Relaxed structures from a DFT study of the reaction CH3* + H* → CH2* + H2(g) (elimination from an adsorbed fragment; the group's H leaves with the other site's H, and its C atom bonds to that site) at an atom of a step's edge and a top atom bonded to it (Si-CH3 and C-H) on otherwise H-covered 4H-SiC(000-1) with bilayer steps

They can include metastable forms and reference structures, such as a clean host or a free molecule. Learned potentials proposed many of the starting structures, and made any amorphous part.

A slab (C81H74Si80), relaxed in r2SCAN+rVV10 with the first 96 atoms held:
235
Lattice="12.2996 0 0 0 21.3035 0 0 0 22.5" pbc="T T F"
H 0 0 6
H 3.075 0 6
H 6.15 0 6
H 9.225 0 6
H 1.537 2.663 6
H 4.612 2.663 6
H 7.687 2.663 6
H 10.762 2.663 6
H 0 5.326 6
H 3.075 5.326 6
H 6.15 5.326 6
H 9.225 5.326 6
H 1.537 7.989 6
H 4.612 7.989 6
H 7.687 7.989 6
H 10.762 7.989 6
H 0 10.652 6
H 3.075 10.652 6
H 6.15 10.652 6
H 9.225 10.652 6
H 1.537 13.315 6
H 4.612 13.315 6
H 7.687 13.315 6
H 10.762 13.315 6
H 0 15.978 6
H 3.075 15.978 6
H 6.15 15.978 6
H 9.225 15.978 6
H 1.537 18.641 6
H 4.612 18.641 6
H 7.687 18.641 6
H 10.762 18.641 6
Si 0 0 7.49
Si 3.075 0 7.49
Si 6.15 0 7.49
Si 9.225 0 7.49
Si 1.537 2.663 7.49
Si 4.612 2.663 7.49
Si 7.687 2.663 7.49
Si 10.762 2.663 7.49
Si 0 5.326 7.49
Si 3.075 5.326 7.49
Si 6.15 5.326 7.49
Si 9.225 5.326 7.49
Si 1.537 7.989 7.49
Si 4.612 7.989 7.49
Si 7.687 7.989 7.49
Si 10.762 7.989 7.49
Si 0 10.652 7.49
Si 3.075 10.652 7.49
Si 6.15 10.652 7.49
Si 9.225 10.652 7.49
Si 1.537 13.315 7.49
Si 4.612 13.315 7.49
Si 7.687 13.315 7.49
Si 10.762 13.315 7.49
Si 0 15.978 7.49
Si 3.075 15.978 7.49
Si 6.15 15.978 7.49
Si 9.225 15.978 7.49
Si 1.537 18.641 7.49
Si 4.612 18.641 7.49
Si 7.687 18.641 7.49
Si 10.762 18.641 7.49
C 0 1.775 8.117
C 3.075 1.775 8.117
C 6.15 1.775 8.117
C 9.225 1.775 8.117
C 1.537 4.438 8.117
C 4.612 4.438 8.117
C 7.687 4.438 8.117
C 10.762 4.438 8.117
C 0 7.101 8.117
C 3.075 7.101 8.117
C 6.15 7.101 8.117
C 9.225 7.101 8.117
C 1.537 9.764 8.117
C 4.612 9.764 8.117
C 7.687 9.764 8.117
C 10.762 9.764 8.117
C 0 12.427 8.117
C 3.075 12.427 8.117
C 6.15 12.427 8.117
C 9.225 12.427 8.117
C 1.537 15.09 8.117
C 4.612 15.09 8.117
C 7.687 15.09 8.117
C 10.762 15.09 8.117
C 0 17.753 8.117
C 3.075 17.753 8.117
C 6.15 17.753 8.117
C 9.225 17.753 8.117
C 1.537 20.416 8.117
C 4.612 20.416 8.117
C 7.687 20.416 8.117
C 10.762 20.416 8.117
Si 0 1.779 10.002
Si 3.074 1.778 10.002
Si 6.15 1.779 10.002
Si 9.225 1.778 10.002
Si 1.537 4.441 9.998
Si 4.611 4.438 9.995
Si 7.689 4.438 9.995
Si 10.762 4.441 9.998
Si 0 7.105 10
Si 3.073 7.105 9.997
Si 6.15 7.101 10.003
Si 9.227 7.105 9.997
Si 1.537 9.762 9.999
Si 4.617 9.755 10.009
Si 7.683 9.755 10.009
Si 10.762 9.762 9.999
Si 0 12.424 9.998
Si 3.076 12.422 9.998
Si 6.15 12.423 9.998
Si 9.224 12.422 9.998
Si 1.538 15.09 10.008
Si 4.613 15.09 10.008
Si 7.687 15.089 10.008
Si 10.762 15.09 10.008
Si 0 17.747 10.013
Si 3.075 17.747 10.014
Si 6.15 17.747 10.014
Si 9.225 17.747 10.014
Si 1.537 20.422 9.986
Si 4.613 20.422 9.986
Si 7.687 20.422 9.986
Si 10.762 20.422 9.986
C 1.537 0.889 10.591
C 4.612 0.889 10.591
C 7.687 0.889 10.591
C 10.763 0.889 10.591
C 0 3.555 10.591
C 3.074 3.554 10.591
C 6.15 3.555 10.59
C 9.225 3.553 10.591
C 1.537 6.216 10.583
C 4.608 6.212 10.572
C 7.692 6.212 10.572
C 10.763 6.216 10.583
C 0 8.875 10.632
C 3.073 8.874 10.632
C 9.226 8.875 10.632
C 1.538 11.535 10.63
C 4.614 11.533 10.629
C 7.686 11.533 10.629
C 10.762 11.535 10.629
C 0 14.196 10.628
C 3.075 14.196 10.628
C 6.15 14.196 10.628
C 9.224 14.196 10.628
C 0 19.537 10.567
C 3.075 19.537 10.567
C 6.15 19.537 10.567
C 9.225 19.538 10.567
C 6.15 8.857 10.667
C 1.537 16.868 10.663
C 4.613 16.868 10.663
C 7.687 16.868 10.664
C 10.762 16.868 10.663
H 1.537 0.883 11.692
H 4.612 0.883 11.692
H 7.687 0.883 11.692
H 10.763 0.883 11.692
H 0 3.558 11.693
H 3.076 3.557 11.692
H 6.15 3.56 11.692
H 9.224 3.557 11.692
H 1.537 6.202 11.682
H 4.59 6.188 11.667
H 7.708 6.189 11.668
H 10.762 6.202 11.682
H 0 19.584 11.661
H 3.075 19.585 11.661
H 6.15 19.584 11.661
H 9.225 19.584 11.661
Si 0 8.875 12.513
Si 3.071 8.88 12.512
Si 9.228 8.881 12.512
Si 1.537 11.524 12.52
Si 4.611 11.524 12.519
Si 7.688 11.524 12.518
Si 10.763 11.524 12.52
Si 0 14.18 12.516
Si 3.074 14.179 12.516
Si 6.15 14.178 12.517
Si 9.225 14.18 12.516
Si 6.15 8.855 12.572
Si 1.537 16.848 12.564
Si 4.612 16.847 12.564
Si 7.687 16.847 12.564
Si 10.762 16.848 12.564
H 0 7.474 13.042
H 3.056 7.478 13.037
H 9.245 7.479 13.037
C 1.535 9.745 13.121
C 10.765 9.746 13.12
C 4.604 9.753 13.123
C 7.695 9.753 13.123
C 0 12.405 13.116
C 3.074 12.406 13.115
C 6.15 12.404 13.116
C 9.226 12.406 13.115
C 1.537 15.057 13.114
C 4.612 15.055 13.115
C 7.687 15.055 13.115
C 10.762 15.057 13.114
C 0 17.607 13.312
C 3.075 17.606 13.312
C 6.15 17.606 13.312
C 9.225 17.606 13.312
H 0 18.698 13.299
H 3.076 18.696 13.3
H 6.149 18.696 13.299
H 9.224 18.697 13.3
H 5.271 6.623 13.438
H 7.043 6.636 13.448
C 6.152 7.25 13.568
H 1.536 9.746 14.22
H 10.764 9.747 14.22
H 4.583 9.764 14.223
H 7.716 9.765 14.223
H 0 12.412 14.217
H 3.075 12.412 14.216
H 6.15 12.41 14.216
H 9.224 12.412 14.216
H 1.537 15.044 14.215
H 4.612 15.043 14.216
H 7.688 15.043 14.216
H 10.762 15.044 14.215
H 0 17.307 14.369
H 3.074 17.305 14.369
H 6.149 17.306 14.369
H 9.225 17.306 14.369
H 6.143 7.59 14.611

A slab (C81H72Si80), relaxed in r2SCAN+rVV10 with the first 96 atoms held:
233
Lattice="12.2996 0 0 0 21.3035 0 0 0 22.5" pbc="T T F"
H 0 0 6
H 3.075 0 6
H 6.15 0 6
H 9.225 0 6
H 1.537 2.663 6
H 4.612 2.663 6
H 7.687 2.663 6
H 10.762 2.663 6
H 0 5.326 6
H 3.075 5.326 6
H 6.15 5.326 6
H 9.225 5.326 6
H 1.537 7.989 6
H 4.612 7.989 6
H 7.687 7.989 6
H 10.762 7.989 6
H 0 10.652 6
H 3.075 10.652 6
H 6.15 10.652 6
H 9.225 10.652 6
H 1.537 13.315 6
H 4.612 13.315 6
H 7.687 13.315 6
H 10.762 13.315 6
H 0 15.978 6
H 3.075 15.978 6
H 6.15 15.978 6
H 9.225 15.978 6
H 1.537 18.641 6
H 4.612 18.641 6
H 7.687 18.641 6
H 10.762 18.641 6
Si 0 0 7.49
Si 3.075 0 7.49
Si 6.15 0 7.49
Si 9.225 0 7.49
Si 1.537 2.663 7.49
Si 4.612 2.663 7.49
Si 7.687 2.663 7.49
Si 10.762 2.663 7.49
Si 0 5.326 7.49
Si 3.075 5.326 7.49
Si 6.15 5.326 7.49
Si 9.225 5.326 7.49
Si 1.537 7.989 7.49
Si 4.612 7.989 7.49
Si 7.687 7.989 7.49
Si 10.762 7.989 7.49
Si 0 10.652 7.49
Si 3.075 10.652 7.49
Si 6.15 10.652 7.49
Si 9.225 10.652 7.49
Si 1.537 13.315 7.49
Si 4.612 13.315 7.49
Si 7.687 13.315 7.49
Si 10.762 13.315 7.49
Si 0 15.978 7.49
Si 3.075 15.978 7.49
Si 6.15 15.978 7.49
Si 9.225 15.978 7.49
Si 1.537 18.641 7.49
Si 4.612 18.641 7.49
Si 7.687 18.641 7.49
Si 10.762 18.641 7.49
C 0 1.775 8.117
C 3.075 1.775 8.117
C 6.15 1.775 8.117
C 9.225 1.775 8.117
C 1.537 4.438 8.117
C 4.612 4.438 8.117
C 7.687 4.438 8.117
C 10.762 4.438 8.117
C 0 7.101 8.117
C 3.075 7.101 8.117
C 6.15 7.101 8.117
C 9.225 7.101 8.117
C 1.537 9.764 8.117
C 4.612 9.764 8.117
C 7.687 9.764 8.117
C 10.762 9.764 8.117
C 0 12.427 8.117
C 3.075 12.427 8.117
C 6.15 12.427 8.117
C 9.225 12.427 8.117
C 1.537 15.09 8.117
C 4.612 15.09 8.117
C 7.687 15.09 8.117
C 10.762 15.09 8.117
C 0 17.753 8.117
C 3.075 17.753 8.117
C 6.15 17.753 8.117
C 9.225 17.753 8.117
C 1.537 20.416 8.117
C 4.612 20.416 8.117
C 7.687 20.416 8.117
C 10.762 20.416 8.117
Si 0 1.779 10.002
Si 3.075 1.778 10.002
Si 6.15 1.778 10.002
Si 9.226 1.777 10.002
Si 1.537 4.441 9.998
Si 4.611 4.439 9.999
Si 7.69 4.435 9.999
Si 10.763 4.44 9.998
Si 0 7.105 10
Si 3.071 7.105 9.995
Si 6.155 7.083 9.994
Si 9.228 7.102 10
Si 1.53 9.768 9.99
Si 4.609 9.76 10.011
Si 7.697 9.759 9.999
Si 10.766 9.765 9.997
Si 0.002 12.428 9.998
Si 3.082 12.417 10.011
Si 6.141 12.418 10.009
Si 9.226 12.427 9.996
Si 1.54 15.09 10.008
Si 4.613 15.089 10.009
Si 7.686 15.09 10.009
Si 10.763 15.093 10.007
Si 0.001 17.748 10.013
Si 3.076 17.747 10.013
Si 6.15 17.748 10.013
Si 9.225 17.748 10.013
Si 1.538 20.422 9.986
Si 4.613 20.422 9.986
Si 7.687 20.422 9.986
Si 10.763 20.422 9.986
C 1.538 0.889 10.59
C 4.612 0.889 10.591
C 7.687 0.889 10.59
C 10.763 0.888 10.59
C 0 3.554 10.591
C 3.074 3.554 10.592
C 6.15 3.554 10.591
C 9.227 3.551 10.591
C 1.537 6.216 10.582
C 4.612 6.215 10.584
C 7.691 6.208 10.586
C 10.763 6.215 10.584
C 6.158 8.836 10.631
C 3.059 8.879 10.595
C 9.231 8.874 10.625
C 12.298 8.877 10.628
C 1.536 11.538 10.63
C 7.688 11.537 10.625
C 10.763 11.537 10.628
C 0 14.2 10.628
C 3.077 14.195 10.631
C 6.149 14.194 10.632
C 9.226 14.2 10.627
C 0.001 19.538 10.566
C 3.075 19.538 10.566
C 6.15 19.538 10.567
C 9.225 19.538 10.566
C 4.613 11.521 10.679
C 1.539 16.869 10.662
C 4.613 16.868 10.663
C 7.687 16.868 10.663
C 10.763 16.871 10.662
H 1.538 0.883 11.692
H 4.612 0.883 11.692
H 7.687 0.883 11.692
H 10.763 0.882 11.692
H 0 3.558 11.692
H 3.073 3.557 11.693
H 6.15 3.556 11.693
H 9.227 3.555 11.692
H 1.537 6.201 11.681
H 4.615 6.206 11.685
H 7.688 6.196 11.687
H 10.763 6.2 11.683
H 0 19.585 11.66
H 3.075 19.585 11.66
H 6.15 19.585 11.661
H 9.225 19.585 11.66
Si 0 8.882 12.509
Si 3.055 8.896 12.457
Si 9.236 8.89 12.499
Si 6.17 8.998 12.492
Si 1.54 11.533 12.521
Si 10.768 11.533 12.518
Si 7.707 11.56 12.51
Si 0.003 14.188 12.516
Si 3.077 14.181 12.52
Si 6.148 14.18 12.522
Si 9.233 14.196 12.515
Si 4.617 11.494 12.617
Si 1.54 16.854 12.563
Si 4.614 16.85 12.564
Si 7.687 16.852 12.564
Si 10.766 16.86 12.562
H 3.035 7.486 12.957
H 9.209 7.495 13.043
H 12.298 7.482 13.038
C 4.576 9.713 13.127
C 1.533 9.752 13.104
C 7.729 9.799 13.092
C 10.767 9.752 13.117
C 0.003 12.414 13.115
C 3.07 12.416 13.136
C 6.165 12.409 13.142
C 9.241 12.429 13.113
C 1.54 15.064 13.114
C 4.614 15.06 13.117
C 7.689 15.061 13.114
C 10.768 15.071 13.113
C 0.004 17.619 13.31
C 3.077 17.611 13.312
C 6.151 17.611 13.312
C 9.225 17.613 13.311
H 0.009 18.709 13.302
H 3.08 18.701 13.303
H 6.149 18.701 13.302
H 9.22 18.704 13.303
C 5.248 8.635 14.061
H 1.572 9.735 14.202
H 10.764 9.748 14.216
H 7.727 9.782 14.187
H 0.002 12.419 14.216
H 3.03 12.435 14.236
H 6.215 12.439 14.242
H 9.231 12.43 14.213
H 1.538 15.05 14.214
H 4.612 15.048 14.218
H 7.692 15.049 14.215
H 10.766 15.056 14.213
H 4.614 7.784 14.276
H 0.002 17.315 14.366
H 3.076 17.308 14.368
H 6.151 17.309 14.368
H 9.227 17.31 14.367
H 5.786 8.975 14.946
